Relaxed structures: R-3c InBO3(10-11) on P42/mnm MgTa2O6(101)

2 cells of InBO3(10-11) on 1 of MgTa2O6(101), with [1-210] along [010]; the film is strained by −2.8% and −3.3% in the plane and +2.5% along its normal. The learned potential PET-MAD placed the film on the substrate, for up to three pairs of terminations. DFT then relaxed up to 6 Å on each side of the interface, with the rest of the substrate held and the rest of the film rigid, and the same atoms of each slab alone.

The interface (18 B, 18 In, 10 Mg, 114 O and 20 Ta atoms), relaxed in r2SCAN+rVV10:
180
Lattice="4.7057 0 0 0 10.3119 0 0 0 53.76" pbc="T T F"
O 4.175 10.279 6.838
O 1.292 3.389 7.02
Mg 0.153 1.803 7.248
O 3.883 7.61 8.183
O 3.348 2.398 8.405
Ta 4.54 9.388 8.384
Ta 2.143 4.157 8.459
O 1.369 5.855 8.461
O 1.134 0.635 8.583
O 3.772 4.888 9.384
Ta 0.018 6.63 9.657
O 1.002 8.355 9.743
O 3.344 10.017 9.671
Ta 2.395 1.444 9.798
O 1.368 3.18 9.883
O 3.339 7.137 11.023
O 3.754 2.049 11.087
Mg 4.661 3.934 11.161
O 0.975 5.746 11.214
Mg 2.318 8.99 11.159
O 1.413 0.574 11.289
O 3.242 4.536 12.442
O 3.807 9.691 12.449
Ta 0 1.157 12.537
Ta 2.353 6.313 12.537
O 0.95 2.876 12.724
O 1.403 8.032 12.724
O 3.303 1.855 13.756
O 3.756 7.011 13.756
Ta 2.353 3.574 13.942
Ta 0 8.73 13.942
O 0.897 0.197 14.038
O 1.456 5.353 14.038
O 3.756 4.156 15.22
O 3.303 9.312 15.22
Mg 2.353 0.861 15.333
Mg 0 6.017 15.333
O 1.403 2.722 15.447
O 0.95 7.878 15.447
O 3.809 1.526 16.629
O 3.25 6.681 16.629
Ta 0 3.304 16.725
Ta 2.353 8.46 16.725
O 0.95 5.023 16.911
O 1.403 10.179 16.911
O 3.303 4.002 17.943
O 3.756 9.158 17.943
Ta 0 0.566 18.129
Ta 2.353 5.721 18.129
O 0.897 2.344 18.225
O 1.456 7.5 18.225
O 3.303 1.148 19.407
O 3.756 6.303 19.407
Mg 2.353 3.008 19.521
Mg 0 8.165 19.521
O 1.403 4.87 19.634
O 0.95 10.025 19.634
O 3.809 3.673 20.816
O 3.25 8.829 20.816
Ta 2.353 0.296 20.912
Ta 0 5.452 20.912
O 1.403 2.015 21.098
O 0.95 7.171 21.098
O 3.756 0.994 22.13
O 3.303 6.15 22.13
Ta 4.68 2.72 22.306
Ta 2.402 7.877 22.317
O 0.874 4.489 22.434
O 1.468 9.647 22.418
O 3.24 3.275 23.565
O 1.356 6.99 23.731
O 3.741 8.439 23.656
Mg 0.003 10.287 23.73
O 0.929 1.82 23.774
Mg 2.317 5.153 23.777
Ta 2.297 2.372 25.065
Ta 0.154 7.555 25.138
O 3.342 0.673 25.177
O 3.646 5.928 25.224
O 1.12 4.031 25.335
O 1.125 9.283 25.331
O 3.314 3.472 26.19
O 1.133 6.495 26.315
O 1.274 1.388 26.476
O 3.659 8.478 26.499
Ta 4.62 4.861 26.552
Ta 2.434 9.942 26.605
O 1.722 8.7 28.088
O 2.954 0.7 28.219
O 4.551 3.418 28.177
O 4.472 5.824 28.265
Mg 3.37 7.474 28.338
In 1.459 2.162 28.416
O 2.35 3.975 28.988
B 3.717 3.896 29.182
O 4.41 8.835 29.28
B 1.046 8.933 29.263
O 0.438 1.418 30.119
In 1.097 5.403 30.137
O 2.69 6.711 30.101
In 3.465 0.125 30.247
O 4.224 4.08 30.44
O 1.713 9.281 30.412
O 2.474 1.82 31.177
B 1.107 1.754 31.274
O 0.055 6.887 31.257
B 3.393 6.925 31.26
O 1.772 4.616 32.149
O 4.107 9.751 32.183
In 3.455 3.344 32.314
In 1.067 8.457 32.303
O 0.454 2.054 32.432
O 2.767 7.228 32.447
B 1.111 4.899 33.319
O 4.449 4.892 33.344
B 3.44 10.048 33.343
O 2.075 10.057 33.325
O 2.774 2.576 34.231
O 0.421 7.732 34.231
In 1.091 1.302 34.367
In 3.444 6.458 34.367
O 4.112 0.029 34.501
O 1.759 5.185 34.501
O 0.096 2.856 35.404
B 3.434 2.852 35.403
B 1.081 8.008 35.403
O 2.448 8.011 35.404
O 1.76 0.53 36.306
O 4.112 5.686 36.306
In 1.09 4.41 36.439
In 3.442 9.566 36.439
O 2.773 3.135 36.573
O 0.421 8.291 36.573
B 1.098 0.809 37.476
O 4.436 0.809 37.475
O 2.083 5.965 37.475
B 3.451 5.965 37.476
O 0.421 3.637 38.376
O 2.774 8.793 38.376
In 3.444 2.363 38.512
In 1.091 7.519 38.512
O 1.759 1.09 38.646
O 4.112 6.246 38.646
B 1.081 3.914 39.547
O 2.448 3.917 39.549
O 0.096 9.073 39.549
B 3.434 9.07 39.547
O 4.112 1.591 40.451
O 1.76 6.747 40.451
In 1.09 0.316 40.584
In 3.442 5.472 40.584
O 0.421 4.197 40.718
O 2.773 9.352 40.718
B 3.451 1.885 41.608
B 1.096 7.047 41.618
O 2.086 1.866 41.651
O 4.434 7.042 41.653
O 2.811 4.633 42.416
O 0.429 9.856 42.544
In 1.1 3.454 42.669
In 3.443 8.64 42.692
O 4.114 2.202 42.772
O 1.778 7.344 42.788
B 3.418 4.974 43.583
O 0.066 4.965 43.743
O 2.406 10.135 43.775
B 1.026 10.177 43.763
O 4.058 7.823 44.626
In 3.466 1.409 44.652
O 1.766 2.654 44.738
O 2.619 5.227 44.655
In 1.082 6.681 44.706
O 0.384 0.225 44.885
B 3.508 7.319 45.799
O 4.417 2.881 45.932
B 1.091 3.068 45.867
O 2.255 7.494 46.193
In 3.412 4.618 46.503
O 4.381 6.399 46.466
O 1.638 3.735 46.926

The strained slab of R-3c InBO3(10-11) alone (18 B, 18 In and 54 O atoms), relaxed in r2SCAN+rVV10:
90
Lattice="4.7057 0 0 0 10.3119 0 0 0 32" pbc="T T F"
O 3.971 2.999 6.567
O 2.023 0.342 7.014
In 1.053 2.123 6.957
O 4.606 9.525 7.297
B 3.43 3.672 7.622
O 2.046 3.854 7.565
B 1.155 9.723 7.677
O 2.732 6.518 8.606
In 3.442 0.065 8.764
O 0.274 1.525 8.818
O 4.103 4.094 8.756
In 1.105 5.337 8.836
O 1.713 9.228 8.855
O 2.421 1.766 9.749
O 0.051 6.913 9.721
B 3.375 6.862 9.73
B 1.063 1.769 9.895
O 1.752 4.528 10.71
O 4.125 9.728 10.705
In 3.449 3.295 10.807
In 1.085 8.427 10.783
O 2.766 7.18 10.945
O 0.455 2.106 11.067
O 4.432 4.87 11.841
O 2.078 10.017 11.84
B 1.093 4.848 11.875
B 3.444 10.012 11.867
O 2.769 2.545 12.762
O 0.416 7.701 12.762
In 1.086 1.271 12.899
In 3.439 6.427 12.899
O 1.754 5.154 13.032
O 4.107 10.31 13.032
O 0.09 2.824 13.935
B 3.429 2.821 13.934
B 1.076 7.977 13.934
O 2.443 7.98 13.935
O 1.754 0.499 14.837
O 4.107 5.655 14.837
In 1.085 4.379 14.97
In 3.437 9.535 14.97
O 2.768 3.104 15.104
O 0.416 8.26 15.104
B 1.093 0.777 16.007
O 4.431 0.778 16.007
O 2.078 5.934 16.007
B 3.446 5.934 16.007
O 0.416 3.606 16.907
O 2.769 8.762 16.907
In 3.439 2.332 17.044
In 1.086 7.488 17.044
O 1.754 1.059 17.177
O 4.107 6.215 17.177
B 1.076 3.882 18.078
O 2.443 3.885 18.08
O 0.09 9.041 18.08
B 3.429 9.039 18.078
O 4.107 1.56 18.982
O 1.754 6.716 18.982
In 1.085 0.285 19.115
In 3.437 5.44 19.115
O 0.416 4.165 19.249
O 2.768 9.321 19.249
B 3.446 1.854 20.14
B 1.091 7.016 20.149
O 2.081 1.835 20.182
O 4.429 7.011 20.184
O 2.806 4.602 20.947
O 0.424 9.825 21.075
In 1.095 3.422 21.201
In 3.438 8.609 21.223
O 4.109 2.171 21.303
O 1.772 7.313 21.319
B 3.413 4.943 22.114
O 0.061 4.934 22.274
B 1.021 10.145 22.294
O 2.401 10.104 22.306
In 3.461 1.377 23.183
O 2.614 5.196 23.186
In 1.077 6.649 23.237
O 4.053 7.791 23.157
O 1.761 2.623 23.269
O 0.379 0.194 23.416
B 3.503 7.288 24.33
B 1.085 3.037 24.398
O 4.412 2.85 24.463
O 2.25 7.463 24.724
In 3.406 4.586 25.034
O 4.376 6.368 24.997
O 1.633 3.704 25.457
